Relaxed structures: P-4m2 InGaAs2(112) [zincblende (110)] on P21/c Pb2O3(10-1)

1 cell of InGaAs2(112) on 1 of Pb2O3(10-1), with [1-10] along [010]; the film is strained by +2.0% and −3.1% in the plane and +1.0% along its normal. The learned potential PET-MAD placed the film on the substrate, for up to three pairs of terminations. DFT then relaxed up to 6 Å on each side of the interface, with the rest of the substrate held and the rest of the film rigid, and the same atoms of each slab alone.

The strained slab of P-4m2 InGaAs2(112) [zincblende (110)] alone (22 As, 11 Ga and 11 In atoms), relaxed in r2SCAN+rVV10:
44
Lattice="5.6587 0 0 0 8.4903 0 0 0 35.84" pbc="T T F"
As 1.1 0.968 7.092
As 0.875 5.478 7.249
In 2.167 3.261 7.799
Ga 2.188 7.433 7.914
In 5.444 1.116 9.389
Ga 5.443 5.347 9.468
As 4.032 7.388 9.482
As 4.021 3.322 9.617
As 1.185 5.289 11.524
Ga 2.588 3.244 11.638
As 1.142 1.228 11.665
In 2.566 7.52 11.653
As 4.018 3.193 13.633
Ga 5.421 1.154 13.718
In 5.427 5.397 13.721
As 4.02 7.602 13.806
As 1.189 1.103 15.733
In 2.597 3.307 15.821
Ga 2.591 7.554 15.818
As 1.19 5.512 15.906
As 4.018 7.503 17.833
In 5.427 1.217 17.921
Ga 5.421 5.464 17.918
As 4.02 3.422 18.006
As 1.189 5.413 19.933
Ga 2.591 3.374 20.018
In 2.597 7.617 20.021
As 1.19 1.332 20.106
As 4.018 3.323 22.033
Ga 5.421 1.284 22.119
In 5.427 5.527 22.121
As 4.02 7.732 22.206
As 1.146 1.215 24.163
In 2.57 3.412 24.188
Ga 2.584 7.681 24.201
As 1.179 5.635 24.315
As 4.029 7.611 26.218
In 5.444 1.335 26.435
As 4.021 3.539 26.368
Ga 5.432 5.573 26.375
Ga 2.183 3.49 27.951
In 2.175 7.674 28.028
As 0.877 5.457 28.588
As 1.08 1.462 28.75
